Relaxed surfaces of LuTaLiN3 (C2)

Miller indices refer to the conventional cell with roughly a = 5.5 Å, b = 9.6 Å, c = 5.5 Å, beta = 109.6°. A slab's termination, or an adsorbate's site, needn't be the most stable one. Unless it was free, the lattice is the bulk crystal's, which may come from another functional.

A (10-1) slab (10 Li, 10 Lu, 30 N and 10 Ta atoms), relaxed in r2SCAN:
60
Lattice="6.4461 0 0 0 9.5717 0 0 0 24.5032" pbc="T T F"
Lu 0.038 4.805 7.621
N 1.457 6.563 7.629
Li 3.151 1.735 7.797
N 1.414 3.012 7.751
Li 3.156 4.821 7.837
Lu 3.209 8.005 7.778
N 1.438 9.519 7.832
N 5.07 9.475 7.757
Ta 0.137 1.516 7.931
N 4.963 3.023 7.892
N 4.94 6.501 7.913
Ta 0.084 7.974 8.023
Ta 4.806 3.207 9.798
N 6.402 1.68 9.865
N 6.271 4.735 9.899
Lu 4.803 0.054 10.022
Lu 1.606 3.253 10.003
N 3.424 4.748 9.963
Ta 4.822 6.298 9.971
Li 1.651 6.484 9.957
N 3.358 7.861 10.049
N 6.401 7.858 9.958
N 3.352 1.737 10.149
Li 1.694 9.551 10.072
N 4.804 6.461 12.041
N 4.778 3.059 12.229
Li 0.066 1.707 12.252
Ta 3.289 1.732 12.252
N 1.801 3.059 12.275
Li 0.066 4.741 12.252
Lu 3.289 4.838 12.252
Lu 0.066 7.942 12.252
Ta 3.289 8.033 12.252
N 1.857 9.449 12.252
N 4.722 9.449 12.251
N 1.775 6.461 12.462
N 3.227 1.737 14.355
Li 4.884 9.551 14.431
Lu 1.776 0.054 14.481
Lu 4.973 3.253 14.5
N 3.154 4.748 14.541
Ta 1.757 6.298 14.533
Li 4.927 6.484 14.546
N 0.178 7.858 14.545
N 3.221 7.861 14.455
N 0.176 1.68 14.638
N 0.307 4.735 14.604
Ta 1.773 3.207 14.705
Ta 0.049 7.974 16.48
Ta 6.442 1.516 16.572
N 1.616 3.023 16.611
N 1.639 6.501 16.59
Li 3.428 1.735 16.707
Li 3.423 4.821 16.667
Lu 3.37 8.005 16.725
N 1.508 9.475 16.746
N 5.14 9.519 16.671
N 5.165 3.012 16.752
Lu 0.095 4.805 16.882
N 5.122 6.563 16.874

A (131) slab (10 Li, 10 Lu, 30 N and 10 Ta atoms), relaxed in r2SCAN with the first 12 atoms held:
60
Lattice="7.1839 0 0 2.8792 8.4783 0 0 0 24.6416" pbc="T T F"
Li 6.134 0.306 12.217
N 3.726 1.107 12.223
N 8.18 6.538 12.155
Lu 6.11 7.381 12.248
Ta 1.782 1.734 12.262
N 6.964 2.554 12.283
Li 4.616 3.161 12.306
N 2.276 3.844 12.308
Ta 7.52 4.564 12.275
Lu 3.192 5.983 12.294
N 5.414 5.245 12.487
N 3.926 8.184 12.473
N 3.776 7.756 7.489
Lu 6.116 0.345 7.676
Li 1.889 1.949 7.715
Lu 5.925 7.318 7.729
N 6.505 2.512 7.776
N 2.708 3.945 7.756
N 3.869 1.033 7.925
Li 7.393 4.509 7.899
N 5.145 5.226 7.884
Ta 4.686 3.313 7.95
Ta 3.119 5.959 7.99
N 8.269 6.605 7.953
Ta 3.817 0.986 9.899
N 4.569 3.025 9.889
N 3.005 6.048 9.948
N 6.212 7.453 9.95
N 5.848 0.27 9.96
Lu 6.765 2.383 10.045
Lu 2.437 3.815 10.017
Ta 8.153 6.693 10
N 1.821 1.685 10.14
Li 5.449 5.238 10.069
Li 3.811 8.104 10.146
N 7.499 4.635 10.2
N 1.754 1.621 14.344
Lu 3.929 1.048 14.479
N 7.396 4.662 14.517
N 5.927 7.393 14.546
Lu 6.889 2.485 14.55
Li 2.607 3.944 14.576
Ta 5.443 5.392 14.623
N 3.421 6.098 14.593
Li 8.336 6.681 14.642
Ta 3.957 8.119 14.64
N 6.14 0.302 14.686
N 4.666 3.232 14.683
Ta 6.051 0.292 16.645
Ta 4.574 3.127 16.62
N 5.407 5.197 16.638
N 3.754 8.264 16.616
N 4.143 1.161 16.704
Li 6.33 7.53 16.711
Li 1.921 1.742 16.805
N 6.599 2.503 16.84
Lu 7.623 4.591 16.822
N 2.699 3.902 16.919
Lu 3.313 6.035 16.897
N 8.381 6.886 16.959
